Relaxed structures: F-43m GaSb(110) on R-3c Ba3W2O9(01-12)

3 cells of GaSb(110) on 1 of Ba3W2O9(01-12), with [1-1-2] along [01-1-1]; the film is strained by −0.6% and −4.5% in the plane and +1.6% along its normal. The learned potential PET-MAD placed the film on the substrate, for up to three pairs of terminations. DFT then relaxed up to 6 Å on each side of the interface, with the rest of the substrate held and the rest of the film rigid, and the same atoms of each slab alone.

The interface (24 Ba, 33 Ga, 72 O, 33 Sb and 16 W atoms), relaxed in r2SCAN+rVV10:
178
Lattice="7.4355 0 0 0 10.1004 0 0 0 60.48" pbc="T T F"
O 0.381 1.061 7.386
O 4.097 3.995 7.384
O 5.286 6.638 8.191
O 1.572 8.513 8.19
Ba 5.264 1.65 8.382
Ba 1.543 3.405 8.381
W 0.996 0.012 8.715
W 4.714 5.038 8.716
O 2.638 0.845 8.977
O 6.358 4.207 8.977
O 2.86 5.703 9.172
O 6.577 9.451 9.17
Ba 0.081 6.855 9.946
Ba 3.799 8.298 9.945
O 0.157 1.526 10.04
O 3.875 3.525 10.037
O 4.876 5.76 10.716
O 1.159 9.39 10.717
O 5.101 0.82 10.891
O 1.382 4.233 10.889
W 6.721 0.026 11.145
W 3.002 5.028 11.145
Ba 2.436 1.629 11.749
Ba 6.155 3.424 11.749
O 2.516 6.691 11.702
O 6.231 8.463 11.699
O 7.344 0.786 12.66
O 3.624 4.264 12.659
O 7.287 5.863 12.799
O 3.57 9.287 12.799
Ba 4.75 6.717 13.648
Ba 1.032 8.433 13.648
O 4.693 1.64 13.687
O 0.975 3.41 13.687
W 4.206 0 14.29
W 0.488 5.05 14.29
O 2.296 0.737 14.647
O 6.014 4.313 14.647
O 2.079 5.877 14.561
O 5.797 9.274 14.561
Ba 7.015 1.716 15.439
Ba 3.297 3.334 15.439
O 7.015 6.524 15.439
O 3.297 8.627 15.439
O 4.298 0.737 16.231
O 0.58 4.313 16.231
O 4.515 5.877 16.317
O 0.797 9.274 16.317
W 2.388 0 16.587
W 6.106 5.05 16.587
O 1.901 1.64 17.19
O 5.619 3.41 17.19
Ba 1.844 6.717 17.23
Ba 5.562 8.433 17.23
O 6.742 5.863 18.079
O 3.025 9.287 18.079
O 6.712 0.813 18.226
O 2.994 4.237 18.226
Ba 4.175 1.667 19.074
Ba 0.457 3.383 19.074
O 4.117 6.69 19.114
O 0.4 8.461 19.114
W 7.348 0 19.717
W 3.63 5.05 19.717
O 1.504 0.827 19.988
O 5.222 4.223 19.988
O 1.721 5.787 20.074
O 5.439 9.364 20.074
O 6.439 1.474 20.866
O 2.722 3.576 20.866
Ba 6.439 6.766 20.866
Ba 2.722 8.384 20.866
O 3.94 0.827 21.744
O 0.222 4.223 21.744
O 3.723 5.787 21.658
O 0.005 9.364 21.658
W 5.531 0 22.014
W 1.813 5.05 22.014
O 1.326 6.69 22.617
O 5.044 8.461 22.617
Ba 1.269 1.667 22.657
Ba 4.986 3.383 22.657
O 6.172 0.81 23.505
O 2.44 4.231 23.501
O 6.133 5.93 23.665
O 2.389 9.312 23.664
O 7.241 3.42 24.524
Ba 3.573 6.695 24.536
Ba 7.311 8.457 24.54
O 3.523 1.625 24.615
W 6.714 5.04 25.126
W 3.033 10.066 25.175
O 4.85 4.373 25.427
O 0.88 5.869 25.412
O 4.656 9.284 25.429
O 1.166 0.748 25.622
Ba 5.936 1.731 26.311
Ba 2.161 3.287 26.311
O 2.168 8.588 26.292
O 5.831 6.54 26.399
O 3.174 0.649 27.144
O 6.813 4.336 27.073
O 3.367 5.868 27.225
O 7.178 9.291 27.286
W 4.965 5.012 27.511
W 1.35 0.038 27.613
O 4.361 3.369 27.811
Ba 0.71 6.732 27.887
Ba 4.485 8.467 28.036
O 0.745 1.595 28.179
O 1.991 9.124 29.02
O 5.377 5.662 29.169
Sb 4.402 2.298 30.556
Sb 2.092 5.689 30.733
Sb 6.725 9.031 30.794
Ga 4.596 4.903 30.908
Ga 1.777 8.308 30.995
Ga 6.734 1.466 31.294
Ga 3.441 1.726 32.956
Ga 0.944 5.109 33.018
Sb 5.851 5.803 33.034
Sb 3.237 9.235 33.009
Sb 0.917 2.501 33.055
Ga 5.71 8.385 33.098
Ga 7.063 1.699 35.226
Sb 4.556 2.458 35.224
Ga 4.597 5.038 35.221
Sb 2.105 5.848 35.244
Ga 2.059 8.436 35.227
Sb 6.992 9.21 35.232
Ga 3.322 1.7 37.422
Sb 0.827 2.484 37.422
Ga 0.843 5.066 37.422
Sb 5.784 5.85 37.422
Ga 5.8 8.433 37.422
Sb 3.305 9.217 37.422
Ga 7.039 1.7 39.618
Sb 4.544 2.484 39.617
Ga 4.561 5.066 39.618
Sb 2.066 5.85 39.617
Ga 2.082 8.433 39.618
Sb 7.023 9.217 39.617
Ga 3.322 1.7 41.813
Sb 0.827 2.484 41.813
Ga 0.843 5.066 41.813
Sb 5.784 5.85 41.813
Ga 5.8 8.433 41.813
Sb 3.305 9.217 41.813
Ga 7.039 1.7 44.008
Sb 4.544 2.484 44.008
Ga 4.561 5.066 44.008
Sb 2.066 5.85 44.008
Ga 2.082 8.433 44.008
Sb 7.023 9.217 44.008
Ga 3.322 1.7 46.204
Sb 0.827 2.484 46.203
Ga 0.843 5.066 46.204
Sb 5.784 5.85 46.203
Ga 5.8 8.433 46.204
Sb 3.305 9.217 46.203
Ga 7.025 1.699 48.376
Sb 4.524 2.476 48.42
Ga 4.547 5.066 48.376
Sb 2.045 5.843 48.42
Ga 2.068 8.432 48.376
Sb 7.002 9.21 48.42
Sb 0.829 2.492 50.551
Sb 5.786 5.859 50.551
Sb 3.307 9.226 50.551
Ga 3.343 1.724 50.696
Ga 0.865 5.09 50.696
Ga 5.822 8.457 50.696
Ga 6.663 1.401 52.283
Ga 4.184 4.768 52.283
Ga 1.706 8.135 52.283
Sb 4.367 2.32 53.086
Sb 1.889 5.687 53.086
Sb 6.846 9.054 53.086

The strained slab of F-43m GaSb(110) alone (33 Ga and 33 Sb atoms), relaxed in r2SCAN+rVV10:
66
Lattice="7.4355 0 0 0 10.1004 0 0 0 35.84" pbc="T T F"
Sb 4.314 2.345 6.645
Sb 1.835 5.711 6.645
Sb 6.792 9.078 6.646
Ga 6.617 1.431 7.442
Ga 4.139 4.798 7.442
Ga 1.661 8.164 7.442
Ga 3.296 1.745 9.039
Ga 0.817 5.112 9.039
Ga 5.774 8.479 9.039
Sb 0.783 2.515 9.188
Sb 5.74 5.881 9.188
Sb 3.261 9.248 9.188
Sb 4.466 2.494 11.305
Sb 1.987 5.861 11.305
Sb 6.944 9.228 11.305
Ga 6.97 1.716 11.363
Ga 4.491 5.083 11.364
Ga 2.013 8.45 11.364
Ga 3.266 1.724 13.53
Sb 0.771 2.507 13.529
Ga 0.787 5.09 13.53
Sb 5.728 5.874 13.529
Ga 5.744 8.457 13.53
Sb 3.249 9.241 13.529
Ga 6.984 1.724 15.725
Sb 4.489 2.507 15.725
Ga 4.505 5.09 15.725
Sb 2.01 5.874 15.725
Ga 2.026 8.457 15.725
Sb 6.967 9.241 15.725
Ga 3.266 1.724 17.92
Sb 0.771 2.507 17.92
Ga 0.787 5.09 17.92
Sb 5.728 5.874 17.92
Ga 5.744 8.457 17.92
Sb 3.249 9.241 17.92
Ga 6.984 1.724 20.116
Sb 4.489 2.507 20.115
Ga 4.505 5.09 20.116
Sb 2.01 5.874 20.115
Ga 2.026 8.457 20.116
Sb 6.967 9.241 20.115
Ga 3.266 1.724 22.311
Sb 0.771 2.507 22.311
Ga 0.787 5.09 22.311
Sb 5.728 5.874 22.311
Ga 5.744 8.457 22.311
Sb 3.249 9.241 22.311
Ga 6.969 1.723 24.483
Sb 4.468 2.5 24.528
Ga 4.491 5.09 24.483
Sb 1.989 5.867 24.528
Ga 2.012 8.456 24.483
Sb 6.946 9.234 24.528
Sb 0.773 2.516 26.659
Sb 5.73 5.883 26.659
Sb 3.252 9.25 26.659
Ga 3.287 1.748 26.803
Ga 0.809 5.114 26.803
Ga 5.766 8.481 26.803
Ga 6.607 1.425 28.391
Ga 4.128 4.792 28.391
Ga 1.65 8.159 28.391
Sb 4.311 2.344 29.193
Sb 1.833 5.711 29.193
Sb 6.79 9.078 29.193
